Relaxed surfaces of BeTe (F-43m)

Miller indices refer to the conventional cell with roughly a = 5.6 Å. A slab's termination, or an adsorbate's site, needn't be the most stable one. Unless it was free, the lattice is the bulk crystal's, which may come from another functional.

A (110) slab (4 Be and 4 Te atoms), relaxed in r2SCAN+rVV10:
8
Lattice="3.9862 0 0 0 5.6374 0 0 0 20.2393" pbc="T T F"
Te 1.993 1.389 6.959
Be 0 0.271 7.603
Be 1.993 2.688 9.033
Te 0 4.109 9.151
Te 1.993 1.29 11.088
Be 0 5.507 11.206
Be 1.993 3.09 12.637
Te 0 4.207 13.281

A (110) slab with CO added as an adsorbate (8 Be, 1 C, 1 O and 8 Te atoms), relaxed in r2SCAN+rVV10 with the first 8 atoms held:
18
Lattice="3.9862 5.6374 0 -3.9862 5.6374 0 0 0 20.2393" pbc="T T F"
Te -1.993 7.026 5.709
Te 1.993 7.026 5.709
Be 0 0.271 6.353
Be 0 5.908 6.353
Be -1.993 8.325 7.783
Be 1.993 8.325 7.783
Te 0 4.109 7.901
Te 0 9.746 7.901
Te -1.993 6.935 9.823
Te 1.993 6.93 9.846
Be -0.003 5.506 9.941
Be 0.003 11.142 9.942
Be -1.995 3.094 11.4
Be 1.992 2.869 11.659
Te -0.011 4.232 12.02
Te 0.008 9.868 12.02
C -2.001 7.581 13.128
O -2.008 7.073 14.136

A (110) slab with CO added as an adsorbate (8 Be, 1 C, 1 O and 8 Te atoms), relaxed in r2SCAN+rVV10 with the first 8 atoms held:
18
Lattice="3.9862 5.6374 0 -3.9862 5.6374 0 0 0 20.2393" pbc="T T F"
Te -1.993 7.026 5.709
Te 1.993 7.026 5.709
Be 0 0.271 6.353
Be 0 5.908 6.353
Be -1.993 8.325 7.783
Be 1.993 8.325 7.783
Te 0 4.109 7.901
Te 0 9.746 7.901
Te -1.993 6.943 9.826
Te 1.993 6.923 9.844
Be -0.008 5.506 9.945
Be 0.009 11.143 9.945
Be -1.993 3.088 11.394
Be 1.994 2.867 11.674
Te -0.001 4.207 12.013
Te 0.002 9.845 12.012
O -1.99 7.359 13.103
C -1.988 6.519 13.874

A (110) slab with CO added as an adsorbate (8 Be, 1 C, 1 O and 8 Te atoms), relaxed in r2SCAN+rVV10 with the first 8 atoms held:
18
Lattice="3.9862 5.6374 0 -3.9862 5.6374 0 0 0 20.2393" pbc="T T F"
Te -1.993 7.026 5.709
Te 1.993 7.026 5.709
Be 0 0.271 6.353
Be 0 5.908 6.353
Be -1.993 8.325 7.783
Be 1.993 8.325 7.783
Te 0 4.109 7.901
Te 0 9.746 7.901
Te -1.993 6.926 9.839
Te 1.993 6.928 9.839
Be 0.002 5.506 9.954
Be -0.002 11.144 9.954
Be -1.993 3.064 11.419
Be 1.993 3.089 11.385
Te 0 4.205 12.023
Te 0.001 9.842 12.023
O 1.994 7.163 13.866
C 1.993 6.283 14.574

A (110) slab (8 Be and 8 Te atoms), relaxed in r2SCAN+rVV10 with the first 8 atoms held:
16
Lattice="3.9862 5.6374 0 -3.9862 5.6374 0 0 0 20.2393" pbc="T T F"
Te -1.993 7.026 5.709
Te 1.993 7.026 5.709
Be 0 0.271 6.353
Be 0 5.908 6.353
Be -1.993 8.325 7.783
Be 1.993 8.325 7.783
Te 0 4.109 7.901
Te 0 9.746 7.901
Te -1.993 6.928 9.839
Te 1.993 6.928 9.84
Be 0 5.507 9.954
Be 0 11.145 9.954
Be -1.994 3.093 11.387
Be 1.993 3.092 11.384
Te 0 4.208 12.029
Te -0.001 9.845 12.029
